Relaxed surfaces of W5Ta3Mo4 (C2/m)

Miller indices refer to the conventional cell with roughly a = 8.9 Å, b = 9.0 Å, c = 5.3 Å, beta = 115.2°. A slab's termination, or an adsorbate's site, needn't be the most stable one. Unless it was free, the lattice is the bulk crystal's, which may come from another functional.

A (11-1) slab (12 Mo, 9 Ta and 15 W atoms), relaxed in PBEsol with the first 12 atoms held:
36
Lattice="6.3408 0 0 -1.5932 6.7356 0 0 0 26.1619" pbc="T T F"
W -0.009 2.227 11.94
Mo 3.177 2.232 11.941
Mo 1.582 0.027 11.966
W 4.767 0.032 11.966
Ta 1.583 4.497 11.953
Ta 4.753 4.497 11.953
Mo 0 0.001 14.178
W 3.185 0.003 14.175
Ta 1.588 2.259 14.198
W 4.758 2.259 14.198
W -0.009 4.514 14.222
Mo 3.176 4.516 14.219
Ta -0.007 2.236 7.467
Ta 3.165 2.241 7.479
Mo 3.18 6.698 7.543
Mo 1.574 4.523 7.564
W 4.751 4.53 7.573
W -0.029 6.692 7.56
W 0 0.012 9.703
Ta 3.171 0.009 9.71
W 1.572 2.259 9.712
Mo 4.76 2.259 9.71
Mo -0.013 4.469 9.688
W 3.174 4.474 9.684
Ta 1.592 0.009 16.45
Ta 4.766 0.022 16.441
Mo 1.588 4.488 16.444
W 4.757 4.482 16.442
Mo 0.005 2.291 16.472
W 3.181 2.286 16.458
Mo 3.195 0.039 18.631
W 6.33 0.033 18.629
W 1.604 2.24 18.588
Mo 4.756 2.254 18.593
W 3.172 4.514 18.582
Ta 0.009 4.524 18.693

A (010) slab (12 Mo, 9 Ta and 15 W atoms), relaxed in PBEsol with the first 12 atoms held:
36
Lattice="5.2695 0 0 -1.4613 8.11 0 0 0 26.1268" pbc="T T F"
Ta 0.952 2.028 11.946
Mo 3.364 3.37 11.937
Mo 0.444 4.74 11.937
Ta 2.856 6.083 11.946
Mo 3.809 0.685 11.954
Mo -0.001 7.425 11.954
W 0 0 14.189
W 2.411 1.329 14.189
W 4.756 2.701 14.189
Ta 1.904 4.055 14.189
W -0.947 5.409 14.189
W 1.398 6.781 14.189
Ta 0.945 2.027 7.466
Ta 2.863 6.083 7.466
Mo 3.784 0.699 7.551
Mo 3.363 3.375 7.564
Mo 0.445 4.735 7.564
Mo 0.024 7.411 7.551
Ta 0 0 9.689
W 2.41 1.358 9.691
W 4.768 2.724 9.696
W 1.904 4.055 9.679
W -0.959 5.386 9.696
W 1.399 6.752 9.691
Mo 3.811 0.685 16.443
Ta 0.948 2.016 16.443
Mo 3.363 3.37 16.445
Mo 0.445 4.74 16.445
Ta 2.86 6.094 16.443
Mo -0.003 7.425 16.443
W 2.433 1.36 18.609
W 4.759 2.741 18.603
W 1.904 4.055 18.581
W -0.951 5.369 18.603
W 1.375 6.75 18.609
Ta 0 0 18.68

A (40-1) slab (20 Mo, 15 Ta and 25 W atoms), relaxed in PBEsol:
60
Lattice="8.9749 0 0 4.4875 9.5397 0 0 0 23.8861" pbc="T T F"
Ta 2.237 0.002 7.456
Ta 6.739 0.002 7.456
W 8.975 1.654 7.539
Mo 2.267 3.151 7.548
Mo 6.708 3.151 7.548
Ta 8.975 4.779 7.473
Mo 6.711 6.392 7.547
Mo 11.239 6.392 7.547
W 4.488 7.884 7.547
W 4.488 1.62 7.567
W 4.488 4.764 7.574
W 8.975 7.927 7.559
Ta 0 0.001 9.693
W 4.488 0 9.688
Mo 2.253 1.604 9.698
Mo 6.723 1.604 9.698
W 4.488 3.148 9.703
W 8.975 3.161 9.708
Ta 6.741 4.771 9.701
Ta 11.209 4.771 9.701
W 4.488 6.383 9.701
W 8.975 6.39 9.71
Mo 6.741 7.937 9.697
Mo 11.209 7.937 9.697
Ta 2.244 0 11.943
Ta 6.731 0 11.943
W 4.488 1.606 11.933
Mo 2.234 3.16 11.943
Mo 6.741 3.16 11.943
Ta 4.488 4.77 11.943
W 8.975 4.77 11.943
Mo 6.741 6.38 11.943
Mo 11.209 6.38 11.943
W 8.975 7.923 11.933
W 8.975 1.617 11.953
W 4.488 7.934 11.953
W 0 0 14.198
Mo 2.234 1.603 14.189
Mo 6.741 1.603 14.189
W 4.488 3.157 14.185
W 8.975 3.15 14.176
Ta 6.741 4.769 14.185
Ta 11.209 4.769 14.185
W 4.488 6.392 14.183
W 8.975 6.379 14.178
Mo 6.723 7.936 14.188
Mo 11.227 7.936 14.188
Ta 8.975 9.539 14.193
W 8.975 1.613 16.327
W 4.488 1.656 16.339
Mo 2.264 3.148 16.339
Mo 6.711 3.148 16.339
W 4.488 4.776 16.312
Mo 6.708 6.389 16.338
Mo 11.242 6.389 16.338
W 4.488 7.92 16.319
W 8.975 7.886 16.347
Ta 8.975 4.761 16.413
Ta 6.739 9.538 16.431
Ta 11.212 9.538 16.431

A (100) slab (12 Mo, 9 Ta and 15 W atoms), relaxed in PBEsol with the first 12 atoms held:
36
Lattice="5.2695 0 0 0 8.9749 0 0 0 26.3797" pbc="T T F"
Mo 3.364 2.252 11.505
Mo 3.364 6.723 11.505
W 4.763 4.487 12.149
W 4.756 0 12.173
Ta 0.952 2.244 12.847
Ta 0.952 6.731 12.847
W 2.411 0 13.546
W 2.418 4.487 13.521
Mo 3.809 2.236 14.189
Mo 3.809 6.739 14.189
W 0 0 14.875
Ta 0 4.487 14.875
Mo 0.086 2.247 7.69
Mo 0.086 6.728 7.69
W 1.352 0 8.226
W 1.373 4.487 8.257
Ta 2.868 2.242 8.801
Ta 2.868 6.733 8.801
W 4.324 0 9.452
W 4.307 4.487 9.463
Mo 0.456 2.256 10.142
Mo 0.456 6.719 10.142
Ta 1.903 0 10.82
W 1.899 4.487 10.813
Mo 1.462 2.234 15.575
Mo 1.462 6.741 15.575
W 2.864 0 16.199
W 2.854 4.487 16.202
Ta 4.306 2.237 17.002
Ta 4.306 6.738 17.002
W 0.528 0 17.544
W 0.513 4.487 17.571
Mo 1.882 2.254 18.133
Mo 1.882 6.721 18.133
W 3.305 4.487 18.632
Ta 3.312 0 18.736

A (20-1) slab (12 Mo, 9 Ta and 15 W atoms), relaxed in PBEsol with the first 12 atoms held:
36
Lattice="6.9215 0 0 1.1026 6.8331 0 0 0 26.3787" pbc="T T F"
Mo 3.684 0.179 11.505
Mo 0.764 3.608 11.505
W 3.292 2.803 12.149
W 7.293 6.211 12.17
Ta 5.854 2.038 12.846
Ta 2.945 5.455 12.846
W 1.495 1.273 13.544
W 5.518 4.699 13.523
Mo 4.023 0.468 14.188
Mo 1.103 3.897 14.188
Ta 3.675 3.129 14.874
W 7.687 6.546 14.874
Mo 5.2 1.469 7.689
Mo 2.279 4.9 7.689
W 0.693 0.59 8.226
W 4.715 4.015 8.259
Ta 7.313 3.278 8.801
Ta 4.401 6.698 8.801
W 2.953 2.514 9.456
W 6.952 5.92 9.459
Mo 5.473 1.72 10.141
Mo 2.57 5.129 10.141
Ta 1.11 0.945 10.821
W 5.121 4.361 10.811
Mo 6.245 2.367 15.573
Mo 3.331 5.788 15.573
W 1.835 1.563 16.204
W 5.857 4.988 16.196
Ta 4.398 0.796 17.003
Ta 1.486 4.215 17.003
W 0.063 0.054 17.53
W 4.068 3.464 17.582
Mo 6.568 2.637 18.132
Mo 3.65 6.064 18.132
W 2.173 1.85 18.642
Ta 6.201 5.281 18.728

A (201) slab (16 Mo, 12 Ta and 20 W atoms), relaxed in PBEsol with the first 24 atoms held:
48
Lattice="8.9749 0 0 4.4875 8.2404 0 0 0 24.0237" pbc="T T F"
Mo 2.236 3.653 10.043
Mo 6.739 3.653 10.043
Mo 2.236 0.934 10.08
Mo 6.739 0.934 10.08
Ta 6.731 6.414 10.062
Ta 11.219 6.414 10.062
W 4.487 1.816 11.347
W 8.975 1.835 11.329
Ta 4.487 4.587 11.358
W 8.975 4.587 11.358
W 8.975 7.34 11.388
W 4.487 7.358 11.37
Mo 2.252 0 12.636
Mo 6.723 0 12.636
Ta 2.244 2.761 12.655
Ta 6.731 2.761 12.655
Mo 6.739 5.521 12.674
Mo 11.211 5.521 12.674
W 4.487 6.404 13.94
W 8.975 6.422 13.922
W 4.487 0.934 13.951
Ta 8.975 0.934 13.951
W 4.487 3.687 13.981
W 8.975 3.705 13.963
Ta 2.224 1.698 7.583
Ta 6.75 1.698 7.583
Mo 6.66 7.244 7.632
Mo 11.289 7.244 7.632
Mo 6.737 4.486 7.687
Mo 11.212 4.486 7.687
Ta 8.975 8.228 8.733
W 8.975 2.728 8.802
W 4.487 2.753 8.793
W 4.487 5.438 8.75
W 8.975 5.442 8.782
W 4.487 8.212 8.786
Mo 6.728 4.599 15.24
Mo 11.222 4.599 15.24
Mo 2.243 1.91 15.267
Mo 6.732 1.91 15.267
Ta 6.734 7.372 15.284
Ta 11.216 7.372 15.284
W 8.975 2.814 16.341
W 4.487 2.851 16.347
W 4.487 5.616 16.342
W 8.975 0.092 16.411
W 4.487 0.181 16.362
Ta 8.975 5.612 16.427
